Relaxed surfaces of K2LiInF6 (Fm-3m)

Miller indices refer to the conventional cell with roughly a = 8.3 Å. A slab's termination, or an adsorbate's site, needn't be the most stable one. Unless it was free, the lattice is the bulk crystal's, which may come from another functional.

A (111) slab (36 F, 6 In, 12 K and 6 Li atoms), relaxed in r2SCAN:
60
Lattice="5.8046 0 0 0 10.0539 0 0 0 29.7784" pbc="T T F"
Li 0 0.002 8.304
F 1.453 0.823 8.792
F 4.352 0.823 8.792
F 2.902 3.38 8.98
K 0 3.567 9.006
F 0 8.449 8.989
F 1.474 5.908 9.056
F 4.331 5.908 9.056
K 2.902 8.165 9.114
In 2.902 1.671 10.036
In 0 6.714 10.185
K 2.902 4.982 11.226
F 2.902 10.01 11.195
F 1.422 2.44 11.295
F 4.382 2.44 11.295
F 0 5.005 11.392
F 1.445 7.591 11.393
F 4.36 7.591 11.393
K 0 0.017 11.457
Li 0 3.355 12.509
Li 2.902 8.363 12.542
F 0 1.707 13.717
K 2.902 1.697 13.656
F 1.444 4.172 13.69
F 4.361 4.172 13.69
K 0 6.681 13.71
F 2.902 6.735 13.717
F 1.472 9.253 13.674
F 4.332 9.253 13.674
In 0 0 14.889
In 2.902 5.027 14.889
F 1.472 0.801 16.104
F 4.332 0.801 16.104
F 2.902 3.318 16.061
K 0 3.373 16.068
F 1.444 5.881 16.088
F 4.361 5.881 16.088
F 0 8.347 16.061
K 2.902 8.357 16.122
Li 2.902 1.691 17.236
Li 0 6.699 17.269
K 0 10.036 18.321
F 1.445 2.463 18.386
F 4.36 2.463 18.386
F 0 5.049 18.386
F 1.422 7.614 18.483
F 4.382 7.614 18.483
F 2.902 0.044 18.584
K 2.902 5.072 18.553
In 0 3.34 19.594
In 2.902 8.383 19.742
K 2.902 1.889 20.664
F 1.474 4.146 20.722
F 4.331 4.146 20.722
F 0 1.605 20.79
K 0 6.487 20.772
F 2.902 6.674 20.799
F 1.453 9.231 20.986
F 4.352 9.231 20.986
Li 0 10.052 21.474

A (111) slab (18 F, 3 In, 6 K and 3 Li atoms), relaxed in r2SCAN with the first 10 atoms held:
30
Lattice="5.8046 0 0 -2.9023 5.0269 0 0 0 28.6042" pbc="T T F"
Li 0 3.351 12.519
F 0 1.691 13.694
K 2.902 1.676 13.704
F -1.438 4.182 13.694
F 1.438 4.182 13.694
In 0 0 14.889
F 1.464 0.845 16.085
F 4.34 0.845 16.085
F 2.902 3.336 16.085
K 0 3.351 16.074
Li 0 0 8.248
F 1.461 0.843 8.705
F 4.344 0.843 8.705
F 2.902 3.34 8.705
K 0 3.351 9.037
In 2.902 1.676 9.982
F -1.418 2.533 11.112
F 1.418 2.533 11.112
F 0 4.989 11.112
K 0 0 11.647
Li 2.902 1.676 17.535
F -1.43 2.526 18.357
F 1.43 2.526 18.357
F 0 5.002 18.357
K 0 0 18.725
In 0 3.351 19.677
F 0 1.645 20.771
F -1.478 4.204 20.771
F 1.478 4.204 20.771
K 2.902 1.676 21.065

A (100) slab (18 F, 3 In, 6 K and 3 Li atoms), relaxed in r2SCAN:
30
Lattice="5.8046 0 0 0 5.8046 0 0 0 27.9105" pbc="T T F"
F 0 0 7.697
K 2.902 0 7.997
In 0 0 9.735
F 1.528 1.436 9.818
F 4.277 1.436 9.818
F 1.528 4.369 9.818
F 4.277 4.369 9.818
Li 2.902 2.902 10.053
F 0 0 11.824
K 0 2.902 11.806
K 2.902 0 11.892
F 2.902 2.902 11.893
Li 0 0 13.955
F 1.44 1.437 13.955
F 4.365 1.437 13.955
In 2.902 2.902 13.955
F 1.44 4.368 13.955
F 4.365 4.368 13.955
K 2.902 0 16.018
F 2.902 2.902 16.017
F 0 0 16.087
K 0 2.902 16.105
Li 2.902 2.902 17.857
F 1.528 1.436 18.093
F 4.277 1.436 18.093
F 1.528 4.369 18.093
F 4.277 4.369 18.093
In 0 0 18.175
K 2.902 0 19.913
F 0 0 20.214

A (110) slab (24 F, 4 In, 8 K and 4 Li atoms), relaxed in r2SCAN:
40
Lattice="5.8046 0 0 0 8.209 0 0 0 27.1955" pbc="T T F"
F 1.329 0 7.941
F 4.476 0 7.941
In 2.902 0 9.173
K 0 1.853 9.221
K 0 6.356 9.221
F 2.902 2.147 9.314
F 2.902 6.062 9.314
Li 2.902 4.104 9.586
F 1.392 4.104 10.59
F 4.412 4.104 10.59
F 1.488 0 10.754
F 4.317 0 10.754
Li 0 0 12.144
F 0 2.037 12.142
K 2.902 1.968 12.147
In 0 4.104 12.121
F 0 6.172 12.142
K 2.902 6.241 12.147
F 1.419 0 13.638
F 4.386 0 13.638
F 1.484 4.104 13.558
F 4.321 4.104 13.558
K 0 2.136 15.048
K 0 6.073 15.048
In 2.902 0 15.074
F 2.902 2.067 15.053
Li 2.902 4.104 15.051
F 2.902 6.142 15.053
F 1.415 4.104 16.441
F 4.39 4.104 16.441
F 1.51 0 16.605
F 4.295 0 16.605
Li 0 0 17.61
F 0 1.957 17.882
F 0 6.252 17.882
K 2.902 2.252 17.974
In 0 4.104 18.023
K 2.902 5.957 17.974
F 1.574 4.104 19.254
F 4.231 4.104 19.254

A (210) slab (36 F, 6 In, 12 K and 6 Li atoms), relaxed in r2SCAN with the first 30 atoms held:
60
Lattice="8.209 0 0 -4.1045 9.1779 0 0 0 27.5162" pbc="T T F"
F 0 0.909 11.484
F 4.104 0.926 11.451
F -2.034 5.507 11.468
Li 0 5.507 11.468
F 2.034 5.507 11.468
In 4.104 5.507 11.468
K 2.052 2.753 12.386
K 6.157 2.753 12.386
F 0 7.326 12.377
F 4.104 7.359 12.394
Li 0 0 13.303
F 2.034 0 13.303
In 4.104 0 13.303
F 6.175 0 13.303
F 0 4.597 13.287
F 4.104 4.581 13.32
F 0 1.819 14.213
F 4.104 1.852 14.229
K -2.052 6.425 14.221
K 2.052 6.425 14.221
In 0 3.671 15.139
F 2.071 3.671 15.139
Li 4.104 3.671 15.139
F 6.138 3.671 15.139
F 4.104 8.268 15.122
F 0 8.252 15.156
F 4.104 5.49 16.048
K 2.052 0.918 16.057
K 6.157 0.918 16.057
F 0 5.523 16.065
F 0 3.083 7.966
K -1.821 4.713 8.924
K 1.821 4.713 8.924
F 4.104 9.073 8.877
F 4.104 6.243 9.549
In 0 1.79 9.562
F 2.148 1.846 9.63
F 6.061 1.846 9.63
F 0 6.417 9.651
Li 4.104 1.943 9.941
F 4.104 3.648 10.535
K -2.069 8.186 10.479
K 2.069 8.186 10.479
F 0 3.597 10.656
Li 0 7.433 16.808
F 4.104 2.728 16.918
F -2.007 7.28 16.902
F 2.007 7.28 16.902
In 4.104 7.36 17.016
F 0 2.912 17.09
F 0 0.129 17.665
K 2.24 4.606 17.89
K 5.969 4.606 17.89
F 0 9.127 17.939
Li 0 1.685 18.512
F 4.104 6.271 18.72
F 2.022 1.849 18.773
In 4.104 1.787 18.762
F 6.187 1.849 18.773
F 4.104 3.495 19.767
